Relaxed structures from a DFT study of the reaction SiH2Cl* → SiHCl* + H* (decomposition of an adsorbed fragment; the group's H moves to a surface Ge atom that is bonded to its site, and its Si atom bonds to a surface Ge atom that is bonded to its site) at neighbouring atoms of two dimers in one row (Ge-SiH2Cl and Ge-Cl) on otherwise clean Ge(001)-2×1

They can include metastable forms and reference structures, such as a clean host or a free molecule. Learned potentials proposed many of the starting structures, and made any amorphous part.

A slab (Cl2Ge112H34Si), relaxed in r2SCAN+rVV10 with the first 64 atoms held:
149
Lattice="16.001 0 0 0 16.001 0 0 0 25" pbc="T T F"
H 2 0.829 6
H 6 0.829 6
H 10.001 0.829 6
H 14.001 0.829 6
H 2 3.171 6
H 6 3.171 6
H 10.001 3.171 6
H 14.001 3.171 6
H 2 4.829 6
H 6 4.829 6
H 10.001 4.829 6
H 14.001 4.829 6
H 2 7.171 6
H 6 7.171 6
H 10.001 7.171 6
H 14.001 7.171 6
H 2 8.83 6
H 6 8.83 6
H 10.001 8.83 6
H 14.001 8.83 6
H 2 11.172 6
H 6 11.172 6
H 10.001 11.172 6
H 14.001 11.172 6
H 2 12.83 6
H 6 12.83 6
H 10.001 12.83 6
H 14.001 12.83 6
H 2 15.172 6
H 6 15.172 6
H 10.001 15.172 6
H 14.001 15.172 6
Ge 2 2 7
Ge 6 2 7
Ge 10.001 2 7
Ge 14.001 2 7
Ge 2 6 7
Ge 6 6 7
Ge 10.001 6 7
Ge 14.001 6 7
Ge 2 10.001 7
Ge 6 10.001 7
Ge 10.001 10.001 7
Ge 14.001 10.001 7
Ge 2 14.001 7
Ge 6 14.001 7
Ge 10.001 14.001 7
Ge 14.001 14.001 7
Ge 0 2 8.414
Ge 4 2 8.414
Ge 8.001 2 8.414
Ge 12.001 2 8.414
Ge 0 6 8.414
Ge 4 6 8.414
Ge 8.001 6 8.414
Ge 12.001 6 8.414
Ge 0 10.001 8.414
Ge 4 10.001 8.414
Ge 8.001 10.001 8.414
Ge 12.001 10.001 8.414
Ge 0 14.001 8.414
Ge 4 14.001 8.414
Ge 8.001 14.001 8.414
Ge 12.001 14.001 8.414
Ge 4.025 0.002 9.833
Ge 7.945 0.006 9.836
Ge 12.004 0.008 9.831
Ge 15.947 0.001 9.818
Ge 4.051 3.992 9.811
Ge 7.973 3.998 9.812
Ge 12.07 3.986 9.804
Ge 15.988 4 9.824
Ge 4.012 8.009 9.815
Ge 7.967 7.998 9.829
Ge 12.049 8.012 9.806
Ge 15.955 8.004 9.816
Ge 4.062 11.998 9.832
Ge 7.98 12 9.833
Ge 12.022 11.992 9.847
Ge 15.971 12 9.835
Ge 2.03 4.003 11.146
Ge 10.034 3.964 11.098
Ge 1.976 8.005 11.147
Ge 10.028 8.042 11.126
Ge 2.024 12.001 11.146
Ge 1.972 15.998 11.145
Ge 9.972 0.004 11.185
Ge 9.991 11.956 11.203
Ge 6.008 3.981 11.308
Ge 14.022 4.011 11.319
Ge 5.971 8.027 11.299
Ge 14 8.023 11.315
Ge 6.03 11.996 11.349
Ge 13.999 11.982 11.341
Ge 13.974 15.997 11.313
Ge 5.982 0.004 11.354
Ge 10.101 5.983 12.396
Ge 1.984 2 12.529
Ge 2.021 6.003 12.536
Ge 1.989 10.004 12.541
Ge 1.994 14.001 12.539
Ge 9.954 13.992 12.543
Ge 9.894 2.036 12.575
Ge 9.97 9.952 12.616
Ge 5.959 6.012 12.696
Ge 5.991 2.011 12.825
Ge 14.023 2.002 12.763
Ge 14.032 6.014 12.76
Ge 6.005 9.984 12.818
Ge 13.955 9.994 12.823
Ge 6.001 14.002 12.812
Ge 14.008 14.005 12.777
Ge 8.143 6.029 13.77
Ge 0.085 1.869 14.14
Ge 11.919 2.022 14.099
Ge 3.888 2.131 14.127
Ge 3.936 5.879 14.133
Ge 0.1 6.138 14.118
Ge 11.955 6.252 14.079
Ge 0.066 9.862 14.129
Ge 3.906 10.135 14.13
Ge 3.908 13.868 14.137
Ge 11.904 13.953 14.095
Ge 0.082 14.122 14.135
Ge 8.095 14.095 14.142
Ge 8.049 1.951 14.241
Ge 8.067 9.866 14.218
Ge 11.857 9.871 14.16
Ge 0.984 4.008 14.912
Ge 11.052 4.155 14.886
Ge 3.018 8.005 14.918
Ge 0.977 11.987 14.918
Ge 3 15.997 14.917
Ge 10.851 15.99 14.957
Ge 8.597 4.176 15.329
Ge 11.243 11.944 15.34
Ge 8.731 11.995 15.299
Ge 8.88 7.761 15.369
Ge 3.378 4.005 15.742
Ge 0.623 7.998 15.746
Ge 11.418 7.989 15.795
Ge 3.369 11.999 15.754
Ge 0.609 15.994 15.752
Ge 8.502 15.992 15.784
H 6.454 5.989 16.677
Si 7.942 6.029 16.816
H 11.729 12.027 16.796
Cl 8.034 12.052 17.376
Cl 8.358 5.933 18.837

A slab (Cl2Ge112H34Si), relaxed in r2SCAN+rVV10 with the first 64 atoms held:
149
Lattice="16.001 0 0 0 16.001 0 0 0 25" pbc="T T F"
H 2 0.829 6
H 6 0.829 6
H 10.001 0.829 6
H 14.001 0.829 6
H 2 3.171 6
H 6 3.171 6
H 10.001 3.171 6
H 14.001 3.171 6
H 2 4.829 6
H 6 4.829 6
H 10.001 4.829 6
H 14.001 4.829 6
H 2 7.171 6
H 6 7.171 6
H 10.001 7.171 6
H 14.001 7.171 6
H 2 8.83 6
H 6 8.83 6
H 10.001 8.83 6
H 14.001 8.83 6
H 2 11.172 6
H 6 11.172 6
H 10.001 11.172 6
H 14.001 11.172 6
H 2 12.83 6
H 6 12.83 6
H 10.001 12.83 6
H 14.001 12.83 6
H 2 15.172 6
H 6 15.172 6
H 10.001 15.172 6
H 14.001 15.172 6
Ge 2 2 7
Ge 6 2 7
Ge 10.001 2 7
Ge 14.001 2 7
Ge 2 6 7
Ge 6 6 7
Ge 10.001 6 7
Ge 14.001 6 7
Ge 2 10.001 7
Ge 6 10.001 7
Ge 10.001 10.001 7
Ge 14.001 10.001 7
Ge 2 14.001 7
Ge 6 14.001 7
Ge 10.001 14.001 7
Ge 14.001 14.001 7
Ge 0 2 8.414
Ge 4 2 8.414
Ge 8.001 2 8.414
Ge 12.001 2 8.414
Ge 0 6 8.414
Ge 4 6 8.414
Ge 8.001 6 8.414
Ge 12.001 6 8.414
Ge 0 10.001 8.414
Ge 4 10.001 8.414
Ge 8.001 10.001 8.414
Ge 12.001 10.001 8.414
Ge 0 14.001 8.414
Ge 4 14.001 8.414
Ge 8.001 14.001 8.414
Ge 12.001 14.001 8.414
Ge 4.025 0.003 9.836
Ge 7.945 0.004 9.835
Ge 11.996 0.008 9.836
Ge 15.941 0.001 9.822
Ge 4.053 3.99 9.81
Ge 7.986 3.996 9.819
Ge 12.069 3.986 9.809
Ge 15.991 3.999 9.824
Ge 4.012 8.008 9.814
Ge 7.96 8.003 9.822
Ge 12.044 8.014 9.803
Ge 15.954 8.003 9.818
Ge 4.061 11.999 9.831
Ge 7.976 11.999 9.828
Ge 12.024 11.992 9.844
Ge 15.976 12.001 9.831
Ge 1.969 0 11.145
Ge 2.034 4.001 11.145
Ge 10.044 3.959 11.12
Ge 1.978 8.003 11.147
Ge 10.019 8.038 11.116
Ge 2.024 12.004 11.147
Ge 9.962 0.02 11.19
Ge 9.988 11.975 11.192
Ge 13.968 0.003 11.318
Ge 6.011 3.972 11.303
Ge 14.028 3.997 11.32
Ge 5.971 8.02 11.298
Ge 13.992 8.009 11.314
Ge 6.028 12.003 11.347
Ge 14.004 11.995 11.333
Ge 5.985 0.01 11.356
Ge 10.106 6 12.385
Ge 1.99 2.001 12.533
Ge 2.026 6.002 12.537
Ge 1.991 10.003 12.536
Ge 1.995 14.004 12.54
Ge 9.951 14.002 12.538
Ge 9.914 2.031 12.602
Ge 9.95 9.958 12.589
Ge 5.966 5.999 12.689
Ge 6.012 2.014 12.837
Ge 14.006 2 12.786
Ge 14.044 6.003 12.761
Ge 5.99 9.986 12.808
Ge 13.994 9.994 12.797
Ge 6.004 14.007 12.813
Ge 14.005 14.007 12.78
Ge 8.149 5.995 13.753
Ge 11.94 6.014 14.034
Ge 0.084 1.866 14.137
Ge 3.9 2.129 14.127
Ge 11.905 2.061 14.115
Ge 3.945 5.869 14.131
Ge 0.109 6.126 14.12
Ge 0.081 9.862 14.134
Ge 11.88 9.981 14.101
Ge 3.901 10.132 14.13
Ge 3.909 13.87 14.137
Ge 11.896 13.973 14.084
Ge 0.081 14.126 14.135
Ge 8.098 14.126 14.143
Ge 8.055 9.901 14.199
Ge 8.069 1.974 14.265
Ge 0.994 3.996 14.915
Ge 3.026 7.994 14.914
Ge 0.981 11.993 14.916
Ge 3.006 15.999 14.921
Ge 10.905 0.018 14.975
Ge 11.204 4.076 15.337
Ge 8.683 4.192 15.331
Ge 8.716 12.02 15.298
Ge 11.224 11.985 15.347
Ge 8.74 7.767 15.354
Ge 11.254 7.956 15.353
Ge 3.386 3.999 15.745
Ge 0.631 7.989 15.746
Ge 8.54 0 15.795
Ge 3.371 11.999 15.753
Ge 0.613 15.996 15.751
H 6.454 6.006 16.723
Si 7.943 5.985 16.827
H 11.742 12.016 16.792
Cl 8.023 12.037 17.376
Cl 8.42 5.973 18.836
